Relaxed structures: Li2CoGeS4

In Li2CoGeS4, one Co atom in 4 was replaced by Al, Fe or Cu. All runs used one cell of 32 atoms, in which the atoms and the lattice relaxed.

Li2CoGeS4 (Pc), spin-polarized, relaxed in PBE0-1/3:
{"group": "Pc", "cell": {"a": 6.228, "b": 6.552, "c": 10.008, "beta": 128.39}, "sites": [["Co", "2a", 0.7415, 0.3227, 0.2489], ["Ge", "2a", 0.4936, 0.1763, 0.5031], ["Li", "2a", 0.2502, 0.3279, 0.7565], ["Li", "2a", 0.9996, 0.1573, 0.0019], ["S", "2a", 0.1338, 0.1874, 0.4987], ["S", "2a", 0.3847, 0.3223, 0.2694], ["S", "2a", 0.6139, 0.1434, 0.0084], ["S", "2a", 0.8395, 0.3363, 0.7344]]}

Al substituting for Co in Li2CoGeS4 (Pc), 1 in 4, spin-polarized, relaxed in r2SCAN:
32
Lattice="6.2107 -6.5216 0.0223 -6.1869 -6.499 0.007 6.177 0.0063 -7.8592" pbc="T T T"
Li 6.162 -11.96 -7.79
Ge 9.38 -7.682 -7.792
Li 6.235 -5.465 -7.783
S 5.396 -1.249 -7.809
S 2.339 -8.526 -6.058
Co 6.174 -8.57 -5.961
S 8.47 -8.615 -6.02
Li 3.161 -10.819 -5.95
Li 3.124 -4.32 -5.883
Co 6.232 -2.101 -5.874
S 5.568 -10.759 -5.727
S 5.573 -4.287 -5.727
S -0.657 -7.504 -4.008
Li 3.184 -7.521 -3.965
S 5.621 -7.509 -3.998
Ge 0.038 -5.385 -3.987
Li 3.081 -1.097 -3.985
S 2.315 -11.779 -3.857
Ge 6.209 -5.391 -3.897
S 2.265 -5.279 -3.839
S -0.773 -4.446 -2.07
S 5.45 -4.424 -2.056
Al 3.166 -10.916 -1.951
Li 0.047 -8.659 -2.019
Li 0.026 -2.134 -2.018
Co 3.15 -4.41 -1.925
S 2.435 -2.238 -1.865
S 2.495 -8.748 -1.849
Ge -3.002 -7.661 -0.063
S 2.481 -5.575 -0.092
S -3.739 -5.498 -0.115
S -0.796 -7.701 -0.014

Al substituting for Co in Li2CoGeS4 (Pc), 1 in 4, spin-polarized, relaxed in PBEsol:
32
Lattice="6.1458 -6.4601 0.0101 -6.1262 -6.4414 0.0269 6.1348 0.0129 -7.829" pbc="T T T"
Li 6.11 -11.838 -7.757
Ge 9.307 -7.574 -7.808
S 5.393 -1.24 -7.773
S 5.396 -7.652 -7.743
Li 6.187 -5.404 -7.732
S 8.382 -8.531 -6.025
S 2.261 -8.443 -6.002
Li 3.089 -10.696 -5.922
Co 6.167 -8.527 -5.859
Li 3.135 -4.277 -5.866
Co 6.168 -2.063 -5.871
S 5.491 -10.629 -5.709
S 5.549 -4.184 -5.722
S -0.621 -7.462 -4.008
S 5.538 -7.475 -4.024
Li 3.11 -7.443 -3.951
Ge 0.061 -5.334 -3.955
Li 3.079 -1.124 -3.956
S 2.328 -11.713 -3.851
Ge 6.155 -5.329 -3.9
S 2.296 -5.186 -3.814
Li 0.009 -8.583 -1.983
S -0.739 -4.407 -2.027
S 5.353 -4.396 -2.049
Li 0.051 -2.121 -2.01
Al 3.137 -10.815 -1.947
S 2.443 -8.653 -1.879
Co 3.124 -4.361 -1.925
S 2.446 -2.25 -1.86
S 2.453 -5.469 -0.133
S -3.707 -5.425 -0.088
Ge -2.967 -7.6 -0.019

Al substituting for Co in Li2CoGeS4 (Pc), 1 in 4, spin-polarized, relaxed in HSE06:
32
Lattice="6.2243 -6.545 0.0252 -6.199 -6.521 0.0044 6.1864 0.0058 -7.8777" pbc="T T T"
Li 6.175 -11.993 -7.802
Ge 9.397 -7.723 -7.8
Li 6.236 -5.513 -7.789
S 5.393 -1.232 -7.848
S 2.382 -8.56 -6.09
Li 3.189 -10.87 -5.959
S 8.511 -8.657 -6.039
Co 6.171 -8.584 -5.984
Li 3.116 -4.339 -5.899
Co 6.249 -2.107 -5.887
S 5.58 -10.82 -5.731
S 5.573 -4.332 -5.727
S -0.675 -7.515 -3.993
Li 3.213 -7.547 -3.987
S 5.634 -7.509 -3.975
Ge 0.018 -5.403 -3.999
Li 3.067 -1.085 -4.008
S 2.311 -11.801 -3.86
Ge 6.223 -5.408 -3.89
S 2.246 -5.326 -3.871
S -0.775 -4.461 -2.083
S 5.489 -4.418 -2.056
Li 0.06 -8.674 -2.023
Li 0.013 -2.132 -2.027
Al 3.175 -10.956 -1.95
Co 3.15 -4.439 -1.933
S 2.42 -2.224 -1.874
S 2.516 -8.78 -1.837
Ge -2.999 -7.684 -0.086
S -0.809 -7.721 -0.05
S 2.477 -5.623 -0.061
S -3.743 -5.529 -0.123

Al substituting for Co in Li2CoGeS4 (Pc), 1 in 4, spin-polarized, relaxed in PBE0-1/3:
32
Lattice="6.2136 -6.5345 0.0245 -6.1871 -6.5095 0.0025 6.1744 0.0037 -7.8647" pbc="T T T"
Li 6.167 -11.97 -7.791
Ge 9.381 -7.714 -7.79
Li 6.218 -5.51 -7.776
S 5.376 -1.224 -7.847
S 2.39 -8.548 -6.09
Li 3.183 -10.86 -5.951
S 8.518 -8.65 -6.035
Co 6.162 -8.567 -5.971
Li 3.113 -4.342 -5.892
Co 6.236 -2.103 -5.879
S 5.565 -10.822 -5.72
S 5.562 -4.339 -5.711
S -0.678 -7.494 -3.978
Li 3.207 -7.537 -3.985
S 5.619 -7.486 -3.955
Ge 0.014 -5.395 -3.993
Li 3.058 -1.081 -4.004
S 2.303 -11.778 -3.853
Ge 6.216 -5.399 -3.878
S 2.231 -5.325 -3.874
S -0.772 -4.453 -2.087
S 5.491 -4.404 -2.054
Li 0.065 -8.652 -2.02
Li 0.011 -2.125 -2.026
Al 3.171 -10.938 -1.948
Co 3.144 -4.432 -1.932
S 2.41 -2.208 -1.87
S 2.515 -8.767 -1.829
Ge -2.991 -7.668 -0.092
S -0.813 -7.707 -0.061
S 2.467 -5.626 -0.055
S -3.731 -5.524 -0.126

Fe substituting for Co in Li2CoGeS4 (Pc), 1 in 4, spin-polarized, relaxed in r2SCAN:
32
Lattice="6.2277 -6.5405 0.0108 -6.2242 -6.5371 0.0049 6.2103 0.0077 -7.8225" pbc="T T T"
S 5.39 -7.789 -7.772
Li 6.234 -5.506 -7.81
S 5.389 -1.241 -7.782
S 2.335 -8.646 -5.995
S 8.561 -8.631 -6.014
Li 3.146 -10.918 -5.884
Li 3.142 -4.362 -5.922
Co 6.257 -2.104 -5.855
Co 6.262 -8.642 -5.848
S 5.575 -10.824 -5.736
S 5.565 -4.287 -5.75
S -0.649 -7.484 -4.01
S 5.565 -7.5 -4.008
Li 3.121 -7.545 -3.938
Ge 0.067 -5.368 -3.936
Ge 6.27 -5.382 -3.935
S 2.296 -5.272 -3.872
Li 3.121 -1.048 -3.924
S 2.275 -11.854 -3.841
S -0.745 -4.459 -2.076
S 5.457 -4.446 -2.09
Li 0.032 -8.701 -2.011
Li 0.037 -2.164 -2.01
Fe 3.157 -10.949 -1.922
S 2.474 -8.724 -1.862
Co 3.157 -4.429 -1.936
S 2.468 -2.249 -1.837
S -3.76 -5.6 -0.077
S 2.475 -5.565 -0.083
Li 0.013 -12.043 0.007
Ge -3.05 -7.714 -0.008
Ge 3.177 -7.68 -0.016

Fe substituting for Co in Li2CoGeS4 (Pc), 1 in 4, spin-polarized, relaxed in PBEsol:
32
Lattice="6.1657 -6.4798 0.0025 -6.1484 -6.4633 0.0052 6.147 -0.0036 -7.7706" pbc="T T T"
S 5.382 -7.739 -7.696
Li 6.176 -5.459 -7.745
S 5.377 -1.258 -7.707
S 8.436 -8.555 -5.964
Li 3.124 -10.797 -5.862
S 2.28 -8.558 -5.939
Li 3.115 -4.309 -5.886
Co 6.208 -8.563 -5.809
Co 6.195 -2.096 -5.82
S 5.535 -10.677 -5.725
S 5.523 -4.212 -5.734
S 5.512 -7.468 -4.017
S -0.632 -7.445 -4.024
Li 3.087 -7.475 -3.91
Ge 0.084 -5.317 -3.924
Ge 6.207 -5.334 -3.912
Li 3.082 -1.061 -3.891
S 2.306 -11.721 -3.798
S 2.321 -5.2 -3.821
S 5.362 -4.407 -2.065
Li 0.033 -8.617 -2.008
S -0.769 -4.439 -2.048
Li 0.028 -2.164 -2.001
Fe 3.14 -10.839 -1.919
S 2.46 -8.671 -1.87
Co 3.131 -4.381 -1.924
S 2.446 -2.271 -1.839
S -3.71 -5.496 -0.101
S 2.456 -5.476 -0.121
Li 0.019 -11.907 0.008
Ge -3.006 -7.631 -0.009
Ge 3.156 -7.604 -0.017

Fe substituting for Co in Li2CoGeS4 (Pc), 1 in 4, spin-polarized, relaxed in HSE06:
32
Lattice="6.2455 -6.575 0.01 -6.2477 -6.5771 0.0031 6.2303 0.0089 -7.8459" pbc="T T T"
S 5.389 -7.814 -7.819
S 5.39 -1.232 -7.826
S 2.372 -8.704 -6.019
S 8.618 -8.685 -6.035
Li 3.152 -10.992 -5.908
Co 6.278 -8.689 -5.867
Li 3.148 -4.4 -5.94
Co 6.277 -2.113 -5.872
S 5.581 -10.915 -5.75
S 5.573 -4.339 -5.763
Li 3.129 -7.583 -3.95
S -0.662 -7.506 -3.995
S 5.572 -7.518 -3.994
S 2.259 -11.935 -3.888
Ge 0.06 -5.4 -3.945
Ge 6.286 -5.411 -3.947
S 2.284 -5.321 -3.908
Li 3.132 -1.04 -3.939
S -0.714 -4.465 -2.09
S 5.507 -4.459 -2.102
Li 0.033 -8.738 -2.015
Li 0.04 -2.16 -2.016
Fe 3.162 -11.018 -1.931
S 2.472 -8.752 -1.86
Co 3.166 -4.455 -1.945
S 2.47 -2.23 -1.84
S -3.788 -5.656 -0.055
S 2.472 -5.618 -0.059
Li 0.006 -12.125 0.001
Ge -3.067 -7.758 -0.01
Ge 3.181 -7.724 -0.017
Li 0.02 -5.553 0.004

Fe substituting for Co in Li2CoGeS4 (Pc), 1 in 4, spin-polarized, relaxed in PBE0-1/3:
32
Lattice="6.2341 -6.5705 0.01 -6.2377 -6.5739 0.0021 6.219 0.009 -7.833" pbc="T T T"
S 5.371 -7.802 -7.815
S 5.372 -1.224 -7.821
S 2.38 -8.702 -6.013
S 8.616 -8.685 -6.028
Li 3.146 -10.991 -5.899
Co 6.267 -8.685 -5.859
Li 3.144 -4.406 -5.931
Co 6.266 -2.112 -5.862
S 5.562 -4.349 -5.75
S 5.568 -10.92 -5.737
S -0.665 -7.495 -3.979
S 5.56 -7.505 -3.979
S 2.246 -11.935 -3.893
Li 3.123 -7.58 -3.945
Ge 0.058 -5.4 -3.938
Ge 6.274 -5.409 -3.941
S 2.271 -5.326 -3.909
Li 3.126 -1.039 -3.934
S -0.7 -4.454 -2.093
S 5.51 -4.452 -2.103
Li 0.032 -8.727 -2.011
Li 0.04 -2.149 -2.011
Fe 3.153 -11.011 -1.928
S 2.464 -8.736 -1.851
Co 3.159 -4.452 -1.942
S 2.463 -2.217 -1.833
Li 0.003 -12.117 -0.001
Ge -3.063 -7.752 -0.011
Ge 3.173 -7.718 -0.017
S -3.786 -5.663 -0.046
S 2.464 -5.623 -0.05
Li 0.018 -5.548 -0.001

Cu substituting for Co in Li2CoGeS4 (Pc), 1 in 4, spin-polarized, relaxed in r2SCAN:
32
Lattice="6.2595 -6.4893 -0.019 -6.2046 -6.4368 -0.031 6.2126 -0.0562 -7.853" pbc="T T T"
S 5.425 -7.757 -7.838
S 5.384 -1.288 -7.823
S 2.352 -8.522 -6.088
Li 3.19 -10.816 -5.992
S 8.593 -8.584 -6.032
Co 6.293 -8.6 -5.904
Li 3.169 -4.356 -5.945
Co 6.269 -2.132 -5.905
S 5.628 -10.779 -5.812
S 5.586 -4.302 -5.806
S -0.624 -7.465 -4.075
S 5.6 -7.481 -4.051
Ge 0.087 -5.353 -3.964
Ge 6.312 -5.362 -3.982
S 2.317 -11.697 -3.949
Li 3.149 -7.562 -3.94
S 2.319 -5.275 -3.895
Li 3.127 -1.024 -3.939
S -0.745 -4.461 -2.123
S 5.47 -4.443 -2.139
Cu 3.229 -10.838 -2.028
Li 0.042 -8.611 -2.041
Co 3.177 -4.387 -1.982
Li 0.036 -2.172 -2.014
S 2.477 -2.207 -1.858
S 2.447 -8.714 -1.819
Li 0.096 -11.882 -0.076
Ge -3.01 -7.55 -0.079
S 2.505 -5.506 -0.123
S -3.702 -5.43 -0.127
Ge 3.199 -7.625 -0.032
Li 0.063 -5.433 -0.027

Cu substituting for Co in Li2CoGeS4 (Pc), 1 in 4, spin-polarized, relaxed in PBEsol:
32
Lattice="6.1661 -6.4461 -0.0005 -6.1629 -6.443 -0.0035 6.1508 -0.004 -7.7611" pbc="T T T"
S 5.359 -7.706 -7.671
S 5.354 -1.254 -7.685
Li 3.128 -10.759 -5.874
S 2.25 -8.521 -5.938
S 8.428 -8.491 -5.935
Li 3.087 -4.309 -5.901
Co 6.202 -8.532 -5.804
Co 6.19 -2.085 -5.814
S 5.555 -10.65 -5.725
S 5.501 -4.189 -5.745
S -0.638 -7.416 -4.027
S 5.502 -7.428 -4.025
S 2.275 -11.655 -3.861
Li 3.071 -7.517 -3.851
Ge 0.088 -5.287 -3.875
Ge 6.236 -5.301 -3.934
Li 3.081 -1.002 -3.873
S 2.336 -5.212 -3.811
S -0.757 -4.395 -2.054
S 5.361 -4.403 -2.074
Cu 3.155 -10.819 -1.972
Li 0.033 -8.584 -1.99
Li 0.037 -2.157 -2.002
Co 3.135 -4.355 -1.935
S 2.42 -8.679 -1.833
S 2.466 -2.24 -1.84
S -3.722 -5.459 -0.116
S 2.463 -5.443 -0.132
Li 0.047 -11.87 -0.012
Ge -3.039 -7.552 -0.007
Ge 3.12 -7.594 -0.047
Li 0.024 -5.415 -0.018

Cu substituting for Co in Li2CoGeS4 (Pc), 1 in 4, spin-polarized, relaxed in HSE06:
32
Lattice="6.2893 -6.5355 -0.0156 -6.2028 -6.4524 -0.0358 6.2215 -0.0724 -7.8854" pbc="T T T"
S 5.446 -7.799 -7.899
S 5.383 -1.293 -7.89
S 8.667 -8.652 -6.054
S 2.415 -8.573 -6.123
Li 3.215 -10.878 -6.025
Li 3.188 -4.385 -5.957
Co 6.325 -8.656 -5.926
Co 6.279 -2.16 -5.937
S 5.652 -10.879 -5.833
S 5.601 -4.377 -5.825
S -0.625 -7.494 -4.072
S 2.344 -11.752 -3.984
Li 3.172 -7.585 -3.97
S 5.624 -7.513 -4.037
Ge 0.083 -5.393 -3.991
Ge 6.337 -5.401 -3.993
Li 3.129 -1.014 -3.955
S 2.308 -5.315 -3.936
S 5.521 -4.468 -2.152
Li 0.054 -8.641 -2.058
S -0.72 -4.498 -2.134
Cu 3.261 -10.89 -2.014
Co 3.188 -4.414 -1.991
Li 0.031 -2.18 -2.025
S 2.473 -2.19 -1.857
S 2.459 -8.754 -1.816
Li 0.127 -11.939 -0.089
Ge -2.99 -7.58 -0.082
S 2.517 -5.564 -0.099
S -3.677 -5.449 -0.114
Ge 3.227 -7.67 -0.027
Li 0.08 -5.477 -0.023
